Relaxed structures: Fm-3m LaS(100) on Fm-3m Cu(100)

5 cells of LaS(100) on 13 of Cu(100), with [031] along [015]; the film is strained by −1.9% and −1.9% in the plane and +0.8% along its normal. The learned potential PET-MAD placed the film on the substrate, for up to three pairs of terminations. DFT then relaxed up to 6 Å on each side of the interface, with the rest of the substrate held and the rest of the film rigid, and the same atoms of each slab alone.

The interface (91 Cu, 20 La and 20 S atoms), relaxed in r2SCAN+rVV10:
131
Lattice="-7.5718 -5.0479 0 5.0479 -7.5718 0 0 0 35.84" pbc="T T F"
Cu -2.524 -10.097 6.769
Cu 0 -10.097 6.769
Cu -5.048 -7.573 6.769
Cu -2.524 -7.573 6.769
Cu 0 -7.573 6.769
Cu 2.524 -7.573 6.769
Cu -5.048 -5.049 6.769
Cu -2.524 -5.049 6.769
Cu 0 -5.049 6.769
Cu 2.524 -5.049 6.769
Cu -2.524 -2.525 6.769
Cu 0 -2.525 6.769
Cu 0 -0.001 6.769
Cu -1.263 -11.359 8.487
Cu -3.787 -8.835 8.487
Cu -1.263 -8.835 8.487
Cu 1.261 -8.835 8.487
Cu -6.31 -6.311 8.487
Cu -3.787 -6.311 8.487
Cu -1.263 -6.311 8.487
Cu 1.261 -6.311 8.487
Cu 3.785 -6.311 8.487
Cu -3.787 -3.787 8.487
Cu -1.263 -3.787 8.487
Cu 1.261 -3.787 8.487
Cu -1.263 -1.263 8.487
Cu -2.523 -10.095 10.265
Cu 0.001 -10.095 10.265
Cu -5.047 -7.571 10.265
Cu -2.523 -7.571 10.265
Cu 0.001 -7.571 10.265
Cu 2.525 -7.571 10.265
Cu -7.571 -5.047 10.265
Cu -5.047 -5.047 10.265
Cu -2.523 -5.047 10.265
Cu 0.001 -5.047 10.265
Cu 2.525 -5.047 10.265
Cu -2.523 -2.523 10.265
Cu 0.001 -2.523 10.265
Cu -1.262 -11.358 12.019
Cu -3.786 -8.834 12.019
Cu -1.262 -8.834 12.019
Cu 1.262 -8.834 12.019
Cu -6.31 -6.31 12.019
Cu -3.786 -6.31 12.019
Cu -1.262 -6.31 12.019
Cu 1.262 -6.31 12.019
Cu 3.786 -6.31 12.019
Cu -3.786 -3.786 12.019
Cu -1.262 -3.786 12.019
Cu 1.262 -3.786 12.019
Cu -1.262 -1.262 12.019
Cu -2.524 -10.095 13.792
Cu 0 -10.09 13.792
Cu -5.049 -7.577 13.793
Cu -2.518 -7.569 13.794
Cu 0.002 -7.57 13.804
Cu 2.518 -7.568 13.792
Cu -5.043 -5.051 13.789
Cu -2.524 -5.051 13.801
Cu -0.003 -5.052 13.795
Cu 2.523 -5.044 13.797
Cu -2.521 -2.529 13.793
Cu -0.003 -2.526 13.794
Cu -0.001 0 13.786
Cu -6.301 -6.302 15.531
Cu 3.78 -6.326 15.537
Cu -3.8 -3.776 15.546
Cu -1.256 -11.358 15.552
Cu -3.775 -8.816 15.556
Cu -1.276 -8.834 15.558
Cu 1.28 -8.838 15.558
Cu -3.781 -6.328 15.565
Cu -1.26 -6.306 15.58
Cu 1.253 -6.292 15.573
Cu -1.244 -3.796 15.563
Cu 1.248 -3.8 15.563
Cu -1.271 -1.258 15.556
Cu -0.002 -7.572 17.208
Cu 2.523 -5.06 17.241
Cu -2.525 -5.037 17.215
Cu 0.03 -2.527 17.241
Cu -2.557 -10.105 17.256
Cu -0.015 -10.069 17.324
Cu -5.041 -7.558 17.282
Cu -5.043 -5.027 17.311
Cu -2.519 -2.545 17.308
Cu 0.003 -0.014 17.279
Cu 2.523 -7.586 17.362
Cu -2.511 -7.575 17.451
Cu -0.008 -5.049 17.538
La -1.556 -11.058 19.873
La 0.475 -7.532 19.924
La -3.072 -5.473 19.914
La 2.504 -3.981 19.902
La -1.022 -1.952 19.889
S -2.313 -8.249 20.248
S -0.266 -4.751 20.215
S 3.24 -6.775 20.298
S -5.822 -6.246 20.32
S -3.818 -2.712 20.293
S -1.546 -11.045 23.029
S 0.472 -7.514 23.038
S -3.054 -5.493 23.036
S 2.495 -3.982 23.034
S -1.037 -1.965 23.032
La -2.304 -8.27 23.13
La 3.252 -6.761 23.147
La -0.278 -4.738 23.119
La -3.816 -2.718 23.147
La -5.833 -6.25 23.155
La -1.544 -11.048 26.069
S -2.302 -8.272 26.062
La 0.476 -7.514 26.069
S 3.251 -6.757 26.062
S -5.835 -6.253 26.062
La -3.058 -5.495 26.069
S -0.283 -4.738 26.062
La 2.495 -3.981 26.069
S -3.816 -2.719 26.062
La -1.039 -1.962 26.069
La -2.302 -8.271 28.888
La 3.25 -6.757 28.888
La -5.836 -6.252 28.888
La -0.283 -4.738 28.888
La -3.817 -2.719 28.888
S -1.544 -11.048 29.145
S 0.475 -7.514 29.145
S -3.059 -5.495 29.145
S 2.494 -3.981 29.145
S -1.039 -1.962 29.145

The strained slab of Fm-3m LaS(100) alone (20 La and 20 S atoms), relaxed in r2SCAN+rVV10:
40
Lattice="-7.5718 -5.0479 0 5.0479 -7.5718 0 0 0 22.4" pbc="T T F"
S -2.299 -8.274 6.619
S 3.254 -6.759 6.619
S -5.832 -6.254 6.619
S -0.28 -4.74 6.619
S -3.813 -2.721 6.619
La -1.541 -11.05 6.887
La 0.478 -7.516 6.887
La -3.056 -5.497 6.887
La 2.497 -3.983 6.887
La -1.037 -1.964 6.887
S -1.541 -11.051 9.743
La -2.298 -8.274 9.653
S 0.478 -7.517 9.743
La 3.254 -6.76 9.653
La -5.832 -6.255 9.653
S -3.055 -5.498 9.743
La -0.279 -4.741 9.653
S 2.497 -3.984 9.743
La -3.813 -2.722 9.653
S -1.036 -1.965 9.743
La -1.541 -11.052 12.668
S -2.299 -8.276 12.661
La 0.479 -7.519 12.668
S 3.253 -6.762 12.661
S -5.833 -6.257 12.661
La -3.055 -5.5 12.668
S -0.28 -4.743 12.661
La 2.498 -3.985 12.668
S -3.813 -2.724 12.661
La -1.036 -1.966 12.668
La -2.299 -8.276 15.487
La 3.253 -6.761 15.487
La -5.833 -6.256 15.487
La -0.28 -4.742 15.487
La -3.814 -2.723 15.487
S -1.541 -11.052 15.744
S 0.478 -7.519 15.744
S -3.056 -5.5 15.744
S 2.497 -3.985 15.744
S -1.036 -1.966 15.744
